Relaxed surfaces of Co3Se4 (P-31m)

Miller indices refer to the conventional cell with roughly a = 6.2 Å, c = 10.7 Å. A slab's termination, or an adsorbate's site, needn't be the most stable one. Unless it was free, the lattice is the bulk crystal's, which may come from another functional.

A (0001) slab (18 Co and 24 Se atoms, net moment 5.8 μB), relaxed in r2SCAN:
42
Lattice="6.1861 0 0 0 10.7146 0 0 0 24.6863" pbc="T T F"
Co 6.144 10.713 7.304
Se 5.165 1.784 8.424
Se 2.075 3.621 8.437
Se 2.077 7.099 8.44
Se 5.16 8.93 8.424
Se 2.018 10.71 8.398
Se 5.158 5.356 8.455
Co 3.053 1.809 9.627
Co 3.052 8.905 9.636
Co 0.04 3.594 9.674
Co 3.113 5.358 9.71
Co 0.038 7.124 9.673
Co 6.179 10.713 9.799
Se 4.112 0.001 10.923
Se 1.054 1.783 10.925
Se 4.107 3.561 10.891
Se 1.033 5.357 10.876
Se 4.11 7.154 10.886
Se 1.053 8.928 10.923
Co 3.112 1.781 12.343
Co 6.167 3.577 12.338
Co 6.167 7.139 12.344
Co 3.113 8.935 12.348
Se 2.06 0 13.81
Se 5.169 1.797 13.8
Se 2.04 3.571 13.763
Se 5.167 5.359 13.763
Se 2.039 7.14 13.761
Se 5.172 8.918 13.795
Co 3.1 5.356 14.888
Co 6.167 0.001 14.976
Co 3.055 1.767 15.013
Co 3.053 8.951 15.012
Co 0.041 3.547 15.05
Co 0.041 7.166 15.06
Se 4.121 -0.001 16.232
Se 1.016 1.742 16.247
Se 1.018 8.978 16.25
Se 4.119 3.573 16.262
Se 1.076 5.353 16.289
Se 4.114 7.141 16.262
Co 3.135 5.356 17.382

A (0001) slab (9 Co and 12 Se atoms, net moment 2 μB), relaxed in r2SCAN with the first 11 atoms held:
21
Lattice="6.1861 0 0 -3.093 5.3573 0 0 0 23.2397" pbc="T T F"
Co 3.093 1.786 9.642
Co 0 3.572 9.64
Co 0 0 9.735
Se 1.031 1.793 10.91
Se -2.056 3.567 10.91
Se 1.024 5.354 10.91
Co 3.093 1.786 12.343
Co 0 3.572 12.343
Se -1.031 1.793 13.777
Se 2.056 3.567 13.777
Se -1.024 5.354 13.777
Co 0 0 7.332
Se 2.102 0.003 8.355
Se 5.133 1.819 8.355
Se 2.045 3.536 8.355
Co 0 0 14.916
Co 3.093 1.786 14.968
Co 0 3.572 14.973
Se 4.152 0.002 16.198
Se 1.019 1.761 16.198
Se 4.109 3.595 16.198

A (10-11) slab (27 Co and 36 Se atoms, net moment 7.4 μB), relaxed in r2SCAN with the first 24 atoms held:
63
Lattice="6.1861 0 0 3.093 11.9361 0 0 0 28.1183" pbc="T T F"
Se 4.113 6.628 11.316
Co 3.093 11.08 11.534
Se 5.162 3.641 11.797
Se 4.13 0.277 12.107
Co 3.093 4.692 12.322
Se 8.259 9.213 12.614
Co 6.186 1.56 12.747
Se 7.238 5.834 12.896
Co 6.186 10.281 13.13
Se 2.056 2.839 13.394
Co 3.093 7.127 13.545
Se 4.125 11.417 13.693
Co 6.186 3.975 13.96
Se 5.134 8.419 14.195
Co 3.093 0.758 14.343
Se 4.114 5.041 14.474
Co 3.093 9.562 14.768
Se 5.155 2.043 14.979
Se 7.21 10.61 15.298
Co 3.093 3.172 15.555
Se 2.072 7.627 15.773
Se 7.206 4.223 16.103
Co 6.186 8.676 16.321
Se 2.069 1.236 16.585
Se 2.139 5.824 7.014
Se 0.937 2.65 7.397
Se 4.489 8.066 7.849
Se 5.207 11.43 7.885
Co 2.896 3.829 8.145
Co 6.502 6.849 8.061
Co 6.303 0.693 8.425
Se 5.074 5.073 8.557
Se 4.158 1.816 8.732
Co 6.02 9.44 8.94
Co 3.058 6.41 9.139
Se 8.193 10.783 9.37
Co 6.136 3.063 9.564
Co 3.113 0.046 9.974
Se 7.353 7.625 10.021
Se 2.028 4.459 10.238
Se 1.063 1.08 10.572
Co 6.19 5.598 10.733
Se 5.139 10.033 11.029
Se 4.178 9.752 16.867
Co 6.211 2.298 17.113
Se 5.061 6.661 17.119
Co 6.124 11.054 17.571
Se 4.154 3.428 17.667
Co 3.101 7.889 17.909
Se 5.169 0.327 17.981
Co 6.28 4.649 18.504
Co 3.221 1.576 18.744
Se 7.445 9.366 18.847
Co 6.321 7.41 18.985
Co 3.499 10.287 19.052
Se 1.179 2.649 19.201
Co 4.172 5.87 19.187
Se 1.886 5.986 19.268
Se 4.337 8.144 20.033
Co 6.075 0.885 20.054
Se 5.11 11.701 20.054
Se 5.16 4.454 20.751
Se 4.259 2.179 20.86

A (2-1-11) slab (36 Co and 48 Se atoms, net moment 1.9 μB), relaxed in r2SCAN with the first 28 atoms held:
84
Lattice="10.7146 0 0 5.3573 11.1057 0 0 0 25.9026" pbc="T T F"
Se 5.356 10.204 10.858
Se 8.947 10.195 10.888
Se 12.482 10.195 10.889
Co 10.715 8.521 11.466
Se 8.947 6.848 12.044
Se 12.482 6.848 12.042
Se 5.356 6.839 12.074
Co 5.357 0.033 12.225
Co 7.143 11.05 12.199
Co 14.286 11.047 12.198
Se 3.567 4.204 12.354
Se 7.15 4.202 12.36
Se 10.711 4.2 12.367
Co 1.786 2.538 12.951
Co 8.929 2.538 12.951
Se 3.567 0.872 13.548
Se 7.15 0.874 13.543
Se 10.711 0.876 13.536
Co 5.357 5.043 13.678
Co 8.929 5.134 13.704
Co 12.5 5.132 13.704
Se 10.714 9.342 13.829
Se 7.125 9.333 13.86
Se 14.305 9.334 13.859
Co 5.357 7.66 14.437
Se 3.59 5.986 15.015
Se 7.125 5.987 15.013
Se 10.714 5.978 15.044
Se 10.213 2.964 7.337
Se 3.581 2.671 7.708
Se 8.926 0.116 7.777
Se 7.172 2.714 7.793
Se 7.183 11.01 7.793
Se 10.72 10.957 7.919
Se 7.134 8.444 8.241
Se 10.65 8.544 8.3
Co 12.187 3.315 8.47
Se 14.474 8.036 8.606
Co 5.186 9.877 8.607
Co 10.691 1.322 8.811
Co 3.59 0.777 9.193
Co 7.131 0.823 9.212
Se 12.461 5.487 9.188
Se 8.918 5.605 9.237
Se 5.453 5.189 9.264
Co 12.415 7.939 9.73
Co 8.861 7.958 9.761
Co 7.04 3.439 10.016
Co 3.772 3.489 9.974
Co 5.687 7.931 10.029
Se 1.813 1.893 10.405
Se 5.35 1.7 10.551
Se 8.913 1.775 10.568
Co 3.572 6.063 10.649
Co 10.694 6.043 10.691
Co 7.179 5.974 10.763
Co 12.561 10.256 15.133
Co 5.373 10.194 15.164
Se 1.789 3.357 15.337
Co 8.948 10.047 15.256
Se 8.883 3.212 15.403
Se 5.302 3.348 15.382
Co 6.971 1.655 15.901
Co 3.438 1.453 15.978
Co 11.166 8.455 16.011
Co 14.138 8.257 16.116
Co 7.085 8.376 16.139
Se 7.102 10.816 16.63
Se 10.774 11.011 16.641
Co 10.728 4.081 16.74
Co 3.525 4.326 16.706
Co 7.098 4.283 16.683
Se 14.324 10.679 16.671
Co 9.387 1.791 17.289
Co 10.445 6.514 17.327
Se 9.081 8.3 17.282
Se 5.342 7.669 17.512
Se 12.531 7.787 17.782
Se 5.353 5.251 17.958
Se 3.149 2.433 18.141
Se 8.956 4.978 18.082
Se 12.518 5.325 18.082
Se 7.219 2.369 18.157
Se 11.288 2.549 18.474

A (11-22) slab (36 Co and 48 Se atoms, net moment 9.2 μB), relaxed in r2SCAN with the first 24 atoms held:
84
Lattice="10.7146 0 0 0 12.3303 0 0 0 25.2797" pbc="T T F"
Co 5.357 1.552 11.302
Co 3.572 7.717 11.302
Co 7.143 7.717 11.302
Se 5.356 3.827 12.342
Se 1.768 3.843 12.37
Se 8.947 3.843 12.368
Se 3.567 9.988 12.361
Se 7.15 9.991 12.366
Se 10.711 9.995 12.372
Co 0 5.461 12.61
Co 1.786 11.605 12.623
Co 8.929 11.607 12.621
Co 3.572 5.379 12.658
Co 7.143 5.381 12.657
Co 5.357 11.525 12.669
Se -0.001 0.828 12.938
Se 3.59 0.813 12.911
Se 7.125 0.812 12.91
Se 1.793 6.994 12.914
Se 5.354 6.991 12.907
Se 8.925 6.997 12.918
Co 0 3.104 13.978
Co 1.786 9.269 13.978
Co 8.929 9.269 13.978
Se 3.388 7.04 6.829
Se 7.332 6.979 6.836
Se 0.028 6.855 6.951
Co 5.394 8.289 7.374
Co 1.669 8.601 7.373
Co 8.993 8.553 7.416
Se 7.119 10.003 7.548
Se 3.631 9.985 7.551
Se 10.692 10.332 7.552
Co 1.819 6.33 8.611
Co 8.897 6.364 8.597
Co 0.016 0.049 8.937
Se 0.059 2.383 8.969
Se 3.642 2.392 9.616
Se 7.043 2.388 9.566
Se 5.355 8.391 9.774
Se 1.773 8.458 9.811
Se 8.934 8.469 9.811
Co 3.574 10.011 9.937
Co 9.029 3.664 9.981
Co 1.765 3.779 9.972
Co 5.355 3.906 10.039
Co 7.141 10.02 9.955
Co 10.712 10.004 10.03
Se 0.002 5.457 10.113
Se 3.549 5.425 10.188
Se 7.167 5.461 10.162
Se 1.811 11.614 10.245
Se 5.358 11.595 10.252
Se 8.923 11.621 10.251
Se 0.001 5.39 15.027
Se 3.566 5.365 15.029
Se 7.168 5.372 15.035
Se 1.809 11.525 15.117
Se 8.906 11.561 15.092
Co 10.713 0.749 15.241
Co 5.354 6.982 15.249
Se 5.359 11.528 15.167
Co 7.122 0.876 15.308
Co 3.672 0.991 15.298
Co 1.784 6.965 15.325
Co 8.931 6.975 15.342
Se 3.577 8.517 15.469
Se 7.13 8.528 15.469
Se 10.713 8.595 15.506
Se 1.686 2.267 15.714
Se 8.999 2.263 15.664
Se 5.416 2.272 16.311
Co 5.373 4.606 16.342
Co 3.54 10.621 16.682
Co 7.176 10.656 16.668
Se 5.335 6.653 17.727
Se 1.762 6.983 17.732
Se 8.989 7 17.729
Co 3.636 8.433 17.863
Co 7.027 8.385 17.907
Co 0.037 8.697 17.905
Se 5.385 10.13 18.329
Se 1.975 10.007 18.444
Se 8.745 9.946 18.45
